Relaxed structures from a DFT study of interstitial H in amorphous In-Ga-Zn oxide (In:Ga:Zn = 2:2:1)

They can include metastable forms and reference structures, such as a clean host or a free molecule. Learned potentials proposed many of the starting structures, and made any amorphous part.

A periodic cell (Ga28HIn28O98Zn14, charge -1), relaxed in r2SCAN:
169
Lattice="12.8194 0 0 0 12.8194 0 0 0 12.8194" pbc="T T T"
Zn 3.664 11.795 0.1
O 5.082 2.492 0.358
O 10.958 2.333 0.499
In 1.391 9.765 0.621
O 3.456 9.851 0.565
Ga 12.031 5.193 0.664
O 0.5 6.552 0.712
O 10.636 6.441 0.81
O 12.244 9.356 0.837
O 5.365 12.627 0.752
O 7.832 7.654 0.852
Zn 9.004 9.365 0.998
O 8.292 4.162 1.075
Ga 6.565 11.229 1.088
In 0.303 0.126 1.173
O 2.595 4.085 1.154
In 2.579 6.247 1.336
O 11.223 11.91 1.416
Ga 11.681 7.77 1.61
O 2.139 11.877 1.601
In 8.815 6.031 1.815
O 8.26 11.059 1.793
In 9.2 0.253 1.891
O 3.167 1.601 1.901
Ga 5.167 1.368 2.04
O 7.037 1.465 2.082
O 5.7 10.083 2.138
O 4.851 7.578 2.232
O 2.145 8.353 2.185
O 12.042 4.361 2.259
Ga 4.006 9.231 2.281
Ga 11.402 2.627 2.389
Zn 6.652 8.36 2.352
O 10.265 8.796 2.398
O 0 1.461 2.663
O 9.68 2.085 2.839
Ga 3.15 3.446 2.823
In 7.448 3.314 2.887
Zn 11.293 10.534 2.85
Ga 2.843 0.059 2.961
O 5.041 3.006 3.242
O 7.072 5.552 3.237
O 3.317 5.466 3.258
O 12.421 7.295 3.302
O 4.631 0.09 3.451
Zn 5.238 6.182 3.52
Ga 0.975 8.473 3.643
H 9.205 12.51 3.577
O 9.793 6.095 3.659
O 0.289 10.174 3.74
Zn 8.304 10.81 3.793
O 7.785 8.874 3.856
O 3.806 10.076 4.032
In 11.86 5.286 4.182
O 2.456 2.702 4.4
In 9.849 8.136 4.397
O 1.819 12.756 4.439
O 11.618 2.994 4.46
O 10.162 10.527 4.505
O 8.551 3.766 4.583
O 6.881 11.704 4.732
In 0.469 1.621 4.756
Ga 2.495 6.078 4.84
Ga 5.058 11.372 4.828
Ga 8.155 5.557 4.911
O 2.16 7.903 4.942
In 4.804 1.863 5.02
In 9.782 2.163 5.018
O 0.969 5.153 5.127
O 5.214 7.34 5.148
Ga 0.764 11.383 5.065
O 12.178 12.595 5.282
Ga 3.954 8.73 5.371
O 6.862 1.835 5.55
O 8.518 7.12 5.799
Ga 10.595 11.814 5.796
O 9.291 0.309 5.885
In 7.002 8.583 5.859
Ga 7.399 0.126 5.972
O 11.173 8.356 6.022
O 4.633 12.782 5.976
O 6.818 4.926 6.15
O 3.548 5.314 6.126
O 11.105 5.419 6.1
O 5.293 9.891 6.18
In 2.149 3.694 6.344
O 1.403 10.54 6.573
O 0.324 2.641 6.69
Zn 7.573 3.289 6.731
O 3.901 2.474 6.827
O 8.392 9.894 6.788
Zn 11.552 3.764 6.945
O 9.676 2.998 7.036
In 5.299 5.976 6.998
O 3.372 8.312 7.115
Ga 10.084 9.321 7.183
O 1.892 0.465 7.371
Ga 3.742 0.556 7.439
Ga 1.67 8.874 7.411
O 11.019 10.911 7.361
In 11.583 6.833 7.483
O 7.06 12.605 7.729
O 6.4 7.602 7.796
Ga 1.821 11.585 8.22
Zn 0.354 1.388 8.294
O 0.359 7.943 8.309
Zn 7.858 10.936 8.347
O 2.319 4.153 8.398
In 4.861 9.088 8.361
O 11.278 0.893 8.49
O 9.956 7.942 8.464
O 3.698 11.75 8.549
O 7.244 2.784 8.643
O 11.987 4.961 8.687
Zn 8.048 7.157 8.806
In 9.615 2.029 8.859
In 4.098 3.211 8.913
O 4.702 1.254 8.971
O 5.363 4.898 8.976
O 1.931 9.86 9.015
Ga 6.772 0.981 9.108
O 6.349 10.131 9.273
In 11.313 11.793 9.305
O 8.595 5.313 9.428
Ga 0.832 4.399 9.464
O 0.611 12.308 9.451
O 9.333 10.734 9.618
O 4.04 7.73 9.786
O 8.479 0.701 9.909
O 0.48 2.63 9.882
Ga 7.076 4.343 9.87
Ga 0.583 9.045 9.946
Ga 4.29 12.455 10.172
In 10.573 5.269 10.306
O 11.899 9.954 10.371
O 1.578 5.691 10.5
In 3.697 5.797 10.53
In 10.086 8.788 10.514
O 6.069 0.053 10.613
O 10.143 3.135 10.629
O 8.231 7.834 10.676
O 11.425 7.117 10.783
O 3.878 3.692 11.045
Ga 6.119 10.216 11.052
O 4.323 10.794 11.135
Zn 1.278 12.815 11.14
In 8.95 11.995 11.304
O 7.17 3.07 11.364
O 11.023 12.468 11.376
O 3.188 0.412 11.516
In 12.062 2.422 11.53
O 6.344 5.643 11.453
Zn 0.423 6.796 11.547
O 1.458 8.595 11.53
In 3.684 8.639 11.624
O 12.064 4.553 11.797
Ga 7.019 7.308 11.934
O 5.792 8.653 11.974
O 7.263 11.036 12.181
In 6.481 1.171 12.287
Zn 5.634 4.094 12.287
O 9.896 10.041 12.27
O 3.584 6.676 12.442
O 0.543 11.452 12.413
O 0.93 1.506 12.47
In 9.07 2.851 12.469
Ga 11.533 10.929 12.46
In 2.926 2.434 12.617
O 8.523 0.779 12.754

A periodic cell (Ga28HIn28O98Zn14, charge -1), relaxed in HSE06:
169
Lattice="12.8194 0 0 0 12.8194 0 0 0 12.8194" pbc="T T T"
Zn 3.678 11.8 0.105
O 5.019 2.506 0.341
O 10.961 2.303 0.491
In 1.4 9.759 0.609
O 3.452 9.84 0.554
Ga 12.027 5.219 0.684
O 0.519 6.542 0.708
O 10.658 6.482 0.823
O 7.84 7.656 0.839
O 12.264 9.357 0.845
O 5.365 12.64 0.779
O 8.425 4.188 1.042
Zn 9.018 9.371 1.008
Ga 6.576 11.256 1.088
In 0.329 0.124 1.171
O 2.559 4.075 1.163
In 2.568 6.23 1.335
O 11.249 11.893 1.417
Ga 11.693 7.792 1.636
O 2.144 11.871 1.608
In 9.344 0.2 1.847
In 8.839 6.06 1.799
O 8.266 11.071 1.792
O 3.123 1.592 1.906
O 6.968 1.569 2
Ga 5.115 1.433 2.059
O 5.708 10.072 2.088
O 4.864 7.575 2.243
O 2.156 8.361 2.177
O 12.017 4.365 2.266
Zn 6.656 8.363 2.339
Ga 4.018 9.225 2.271
Ga 11.383 2.633 2.382
O 10.278 8.81 2.42
O 12.756 1.425 2.658
O 9.653 2.078 2.814
In 7.612 3.309 2.808
Ga 3.08 3.434 2.844
Zn 11.315 10.528 2.887
Ga 2.854 0.048 2.971
O 7.089 5.52 3.199
O 4.927 2.993 3.296
O 3.288 5.474 3.254
O 12.454 7.294 3.297
O 4.634 0.112 3.466
Zn 5.239 6.154 3.502
H 9.26 12.539 3.547
O 9.799 6.108 3.642
Ga 1.001 8.477 3.641
O 0.303 10.168 3.766
Zn 8.298 10.815 3.793
O 7.783 8.873 3.856
O 3.849 10.069 4.029
In 11.868 5.295 4.185
O 2.284 2.753 4.379
O 11.589 2.984 4.447
In 9.825 8.129 4.397
O 1.808 12.762 4.429
O 10.15 10.541 4.516
O 8.577 3.761 4.563
In 0.438 1.621 4.741
O 6.891 11.718 4.749
Ga 2.497 6.082 4.847
Ga 8.138 5.538 4.879
O 2.19 7.91 4.932
Ga 5.074 11.366 4.853
In 4.88 1.845 5.043
In 9.773 2.153 5.019
O 5.221 7.313 5.148
Ga 0.777 11.391 5.077
O 0.952 5.206 5.164
O 12.185 12.588 5.292
Ga 3.976 8.718 5.365
O 6.901 1.824 5.593
O 8.495 7.097 5.769
Ga 10.605 11.813 5.803
O 9.304 0.305 5.867
In 7.001 8.558 5.85
Ga 7.422 0.115 6.007
O 11.14 8.354 6.011
O 4.646 12.774 5.997
O 6.825 4.894 6.129
O 3.541 5.309 6.133
O 11.111 5.437 6.092
O 5.317 9.865 6.173
In 2.125 3.691 6.323
O 1.407 10.556 6.587
O 0.299 2.647 6.682
O 3.886 2.472 6.784
Zn 7.601 3.289 6.769
O 8.371 9.855 6.809
Zn 11.535 3.778 6.936
O 9.677 2.975 7.045
In 5.314 5.932 6.973
O 3.381 8.333 7.114
Ga 10.073 9.317 7.183
O 1.884 0.477 7.378
Ga 3.732 0.572 7.441
Ga 1.688 8.899 7.419
O 10.996 10.907 7.368
In 11.597 6.848 7.466
O 6.405 7.554 7.787
O 7.096 12.616 7.766
Ga 1.819 11.605 8.233
Zn 0.327 1.388 8.282
O 0.365 7.961 8.29
O 2.309 4.128 8.379
In 4.894 9.001 8.368
Zn 7.838 10.91 8.36
O 11.258 0.863 8.489
O 9.974 7.936 8.458
O 3.675 11.81 8.585
O 7.275 2.79 8.68
O 11.978 4.981 8.676
Zn 8.073 7.139 8.803
In 9.626 2.015 8.874
In 4.097 3.225 8.89
O 4.72 1.29 8.95
O 5.374 4.881 8.961
O 1.931 9.875 9.018
Ga 6.781 0.998 9.142
O 6.312 10.12 9.277
In 11.304 11.779 9.312
Ga 0.818 4.394 9.427
O 8.609 5.304 9.445
O 0.593 12.305 9.453
O 9.326 10.724 9.629
O 4.019 7.708 9.799
O 8.489 0.71 9.939
O 0.443 2.644 9.876
Ga 7.084 4.347 9.897
Ga 0.589 9.053 9.938
Ga 4.295 12.488 10.194
In 10.579 5.268 10.297
O 11.899 9.942 10.367
O 1.541 5.688 10.472
In 3.632 5.796 10.529
In 10.088 8.782 10.512
O 10.161 3.134 10.624
O 6.052 0.126 10.656
O 8.237 7.836 10.663
O 11.406 7.109 10.784
O 3.846 3.716 11.026
Ga 6.104 10.218 11.059
Zn 1.271 12.809 11.14
O 4.33 10.815 11.152
In 8.943 11.989 11.302
O 7.174 3.064 11.401
O 6.382 5.628 11.448
O 11.005 12.426 11.378
O 3.171 0.423 11.522
Zn 0.406 6.796 11.547
O 1.46 8.591 11.518
In 12.082 2.467 11.552
In 3.689 8.626 11.634
O 12.031 4.569 11.825
Ga 7.032 7.303 11.917
O 5.791 8.634 11.94
Zn 5.583 4.092 12.243
O 7.257 11.043 12.173
O 9.909 10.016 12.273
In 6.487 1.195 12.364
In 9.088 2.824 12.441
O 3.568 6.663 12.441
O 0.544 11.45 12.423
O 0.924 1.512 12.469
Ga 11.539 10.911 12.452
In 2.907 2.436 12.626
O 8.539 0.763 12.779

A periodic cell (Ga28HIn28O98Zn14, charge -1), relaxed in r2SCAN:
169
Lattice="12.8194 0 0 0 12.8194 0 0 0 12.8194" pbc="T T T"
Zn 3.635 11.711 0.159
O 5.122 2.585 0.415
O 10.769 2.306 0.544
O 3.058 9.766 0.561
Ga 11.997 5.197 0.726
O 0.622 6.329 0.694
In 0.903 9.46 0.659
O 5.412 12.708 0.711
O 10.691 6.532 0.843
O 7.86 7.726 0.822
Zn 8.97 9.466 0.897
O 8.305 4.19 1.086
Ga 6.567 11.31 1.08
O 2.66 4.075 1.165
O 10.882 12.203 1.183
In 2.647 6.218 1.342
In 0.385 12.801 1.319
Ga 11.771 7.921 1.557
O 2.359 12.053 1.569
In 9.053 0.427 1.653
In 8.846 6.08 1.769
O 5.583 10.094 1.93
O 8.231 11.289 1.917
Ga 5.253 1.367 2.043
O 3.272 1.681 1.952
O 7.148 1.508 2.126
O 4.803 7.596 2.181
Zn 6.577 8.408 2.245
Ga 3.857 9.221 2.222
O 0.038 10.901 2.218
O 11.873 4.284 2.271
O 2.131 8.19 2.308
O 10.293 8.942 2.298
Ga 11.377 2.508 2.406
Zn 10.981 10.812 2.649
O 0.086 1.497 2.656
Ga 3.237 3.451 2.837
In 7.287 3.452 2.864
Ga 2.919 0.146 3.011
O 9.897 1.593 3.064
H 0.399 10.557 3.135
O 7.072 5.63 3.201
O 5.154 3.015 3.266
O 3.414 5.404 3.28
O 12.341 7.281 3.345
O 4.715 0.136 3.475
Zn 5.251 6.243 3.494
O 9.784 6.124 3.621
Ga 1.001 8.294 3.788
O 7.752 8.851 3.766
Zn 8.201 10.748 3.85
O 3.845 10.045 4.009
In 11.874 5.265 4.15
In 9.899 8.144 4.28
O 0.543 9.947 4.321
O 2.598 2.661 4.437
O 8.611 3.798 4.405
O 10.088 10.779 4.351
O 11.608 2.993 4.538
O 1.87 12.771 4.472
O 6.864 11.767 4.695
In 0.474 1.619 4.756
Ga 5.054 11.349 4.849
Ga 8.208 5.575 4.865
Ga 2.565 5.953 4.862
In 4.817 1.845 5.044
O 2.251 7.751 5.03
In 9.728 2.216 5.076
O 1.012 5.045 5.079
O 5.229 7.325 5.152
Ga 0.911 11.423 5.299
O 12.272 12.595 5.349
Ga 3.956 8.707 5.367
O 6.882 1.874 5.596
O 8.55 7.16 5.735
O 9.272 0.315 5.819
In 6.997 8.551 5.815
Ga 10.635 11.885 5.751
Ga 7.402 0.147 5.964
O 11.117 8.389 5.956
O 4.602 12.746 5.986
O 6.88 4.961 6.123
O 11.107 5.434 6.061
O 3.602 5.227 6.178
O 5.314 9.886 6.154
In 2.219 3.609 6.39
O 0.375 2.607 6.704
O 8.345 9.927 6.711
Zn 7.51 3.324 6.822
O 1.524 10.58 6.793
O 3.976 2.407 6.889
Zn 11.63 3.781 6.853
In 5.334 6.002 6.989
O 9.593 3.071 7.062
O 3.434 8.312 7.146
Ga 10.022 9.319 7.116
O 10.961 10.898 7.27
In 11.565 6.861 7.433
O 1.949 0.406 7.491
Ga 3.78 0.486 7.497
Ga 1.747 8.862 7.501
O 6.969 12.589 7.69
O 6.42 7.641 7.789
O 11.349 0.801 8.217
O 0.381 7.891 8.249
Zn 0.426 1.348 8.325
Zn 7.781 10.913 8.288
O 9.93 7.966 8.422
In 4.866 9.12 8.406
Ga 1.879 11.537 8.415
O 2.353 4 8.452
O 6.744 2.924 8.615
O 11.983 4.926 8.629
O 3.774 11.636 8.632
In 9.869 2.034 8.811
Zn 8.05 7.191 8.802
In 4.266 3.21 8.902
Ga 6.703 1.05 9
O 5.26 5.09 9.014
O 4.665 1.175 9.063
O 1.946 9.78 9.163
In 11.319 11.767 9.175
O 6.354 10.131 9.346
Ga 0.814 4.306 9.422
O 8.566 5.332 9.405
O 0.61 12.306 9.547
O 9.261 10.799 9.585
O 8.443 0.912 9.67
O 3.989 7.798 9.824
O 0.329 2.587 9.903
Ga 6.996 4.466 9.889
Ga 0.5 8.932 9.924
O 11.838 9.936 10.098
Ga 4.354 12.404 10.239
In 10.582 5.258 10.253
O 1.524 5.625 10.439
In 3.611 5.816 10.448
In 10.095 8.813 10.493
O 10.148 3.139 10.593
O 6.212 12.805 10.574
O 11.428 7.107 10.709
O 8.213 7.919 10.663
O 3.912 3.686 11.047
Ga 6.158 10.14 11.138
In 8.714 12.183 11.052
O 10.837 12.686 11.119
Zn 1.286 12.786 11.244
O 7.103 3.147 11.307
O 4.402 10.815 11.298
O 3.217 0.416 11.536
O 6.427 5.667 11.467
O 1.304 8.467 11.518
In 12.022 2.403 11.647
Zn 0.386 6.659 11.57
In 3.573 8.634 11.676
O 11.953 4.535 11.853
Ga 7.026 7.341 11.928
O 5.726 8.604 12.021
In 6.325 1.299 12.147
O 7.407 10.903 12.247
Zn 5.52 4.203 12.269
O 10.132 9.977 12.294
Ga 11.315 11.376 12.34
In 8.979 2.959 12.367
O 3.596 6.618 12.394
O 0.351 11.399 12.432
O 8.357 0.883 12.541
O 0.897 1.459 12.542
In 2.923 2.415 12.659

A periodic cell (Ga28HIn28O98Zn14, charge -1), relaxed in HSE06:
169
Lattice="12.8194 0 0 0 12.8194 0 0 0 12.8194" pbc="T T T"
Zn 3.637 11.712 0.17
O 5.125 2.572 0.405
O 10.792 2.324 0.518
O 3.046 9.759 0.569
Ga 11.994 5.217 0.732
O 0.631 6.319 0.681
In 0.897 9.458 0.654
O 5.422 12.707 0.719
O 7.87 7.708 0.817
O 10.701 6.551 0.872
Zn 9.009 9.426 0.919
O 8.332 4.178 1.082
Ga 6.573 11.304 1.062
O 2.673 4.066 1.168
O 10.868 12.195 1.197
In 2.634 6.198 1.341
In 0.389 12.803 1.318
Ga 11.788 7.927 1.592
O 2.357 12.075 1.57
In 9.046 0.412 1.66
In 8.856 6.062 1.762
O 3.283 1.682 1.949
O 5.586 10.079 1.885
O 8.223 11.283 1.913
Ga 5.256 1.361 2.049
O 7.149 1.505 2.118
O 4.833 7.594 2.193
Zn 6.591 8.412 2.24
Ga 3.872 9.202 2.22
O 0.043 10.92 2.232
O 11.875 4.286 2.265
O 2.164 8.158 2.308
O 10.312 8.938 2.344
Ga 11.377 2.51 2.38
O 0.07 1.487 2.652
Zn 10.995 10.817 2.679
Ga 3.258 3.446 2.838
In 7.294 3.439 2.845
Ga 2.92 0.157 3.016
O 9.888 1.613 3.034
H 0.43 10.572 3.119
O 7.078 5.606 3.183
O 5.166 3.003 3.267
O 3.427 5.393 3.271
O 12.382 7.262 3.349
O 4.709 0.147 3.486
Zn 5.259 6.233 3.492
O 9.782 6.109 3.613
Ga 1.036 8.289 3.78
O 7.757 8.848 3.776
Zn 8.191 10.749 3.854
O 3.88 10.026 4.011
In 11.91 5.258 4.141
In 9.872 8.111 4.289
O 0.599 9.943 4.312
O 2.611 2.649 4.429
O 8.59 3.773 4.402
O 10.071 10.828 4.356
O 11.608 2.994 4.523
O 1.85 12.78 4.458
In 0.458 1.616 4.747
O 6.857 11.767 4.716
Ga 8.194 5.554 4.84
Ga 2.585 5.939 4.855
Ga 5.058 11.333 4.888
In 4.807 1.827 5.045
O 1.041 5.02 5.047
O 2.281 7.732 5.017
In 9.744 2.224 5.054
O 5.235 7.299 5.167
Ga 0.906 11.427 5.292
Ga 3.97 8.688 5.367
O 12.268 12.597 5.352
O 6.853 1.865 5.604
O 8.533 7.131 5.718
O 9.269 0.346 5.808
In 6.996 8.524 5.816
Ga 10.625 11.908 5.758
O 11.083 8.408 5.944
Ga 7.404 0.157 5.969
O 11.172 5.469 6.046
O 4.571 12.736 5.997
O 6.884 4.941 6.107
O 3.601 5.216 6.184
O 5.333 9.854 6.154
In 2.217 3.595 6.37
O 0.367 2.615 6.679
O 8.319 9.892 6.73
Zn 7.522 3.308 6.807
O 1.488 10.613 6.81
O 3.972 2.412 6.883
Zn 11.621 3.799 6.851
In 5.347 5.948 6.978
O 9.625 3.063 7.054
O 3.421 8.348 7.146
Ga 10.008 9.333 7.12
O 10.92 10.923 7.279
In 11.578 6.894 7.42
O 1.934 0.442 7.501
Ga 3.766 0.508 7.509
Ga 1.747 8.908 7.515
O 6.988 12.608 7.698
O 6.421 7.585 7.787
O 0.382 7.922 8.239
O 11.324 0.806 8.255
Zn 0.397 1.367 8.321
Zn 7.749 10.904 8.291
O 2.329 3.992 8.427
O 9.944 7.966 8.412
In 4.896 9.01 8.418
Ga 1.86 11.575 8.422
O 6.81 2.93 8.616
O 11.979 4.956 8.623
O 3.734 11.713 8.663
In 9.847 2.044 8.817
Zn 8.076 7.172 8.803
In 4.221 3.221 8.906
Ga 6.7 1.067 9.006
O 5.252 5.061 9.012
O 4.68 1.22 9.062
O 1.938 9.814 9.168
In 11.302 11.768 9.187
O 6.305 10.122 9.335
Ga 0.806 4.327 9.4
O 8.576 5.323 9.419
O 9.235 10.789 9.593
O 0.587 12.319 9.556
O 8.437 0.919 9.687
O 3.965 7.778 9.844
O 0.316 2.619 9.899
Ga 7.006 4.448 9.886
Ga 0.501 8.959 9.921
O 11.822 9.931 10.075
In 10.584 5.264 10.241
Ga 4.342 12.433 10.257
O 1.524 5.631 10.424
In 3.6 5.811 10.476
In 10.094 8.812 10.493
O 6.19 0.013 10.58
O 10.155 3.149 10.591
O 11.407 7.104 10.714
O 8.222 7.913 10.657
In 8.706 12.186 11.043
O 3.893 3.698 11.052
Ga 6.138 10.156 11.128
O 10.804 12.635 11.128
O 7.113 3.141 11.317
O 4.392 10.83 11.309
Zn 1.268 12.796 11.252
O 3.203 0.433 11.546
O 6.435 5.663 11.46
O 1.298 8.479 11.508
Zn 0.381 6.666 11.56
In 12.051 2.462 11.652
In 3.572 8.633 11.691
O 11.937 4.566 11.857
Ga 7.031 7.34 11.915
O 5.729 8.6 11.983
In 6.344 1.294 12.166
O 7.394 10.924 12.219
Zn 5.525 4.189 12.25
O 10.156 9.933 12.313
In 8.993 2.946 12.36
O 3.583 6.627 12.407
O 0.332 11.404 12.446
Ga 11.296 11.364 12.364
O 0.895 1.478 12.544
O 8.367 0.882 12.551
In 2.932 2.407 12.673
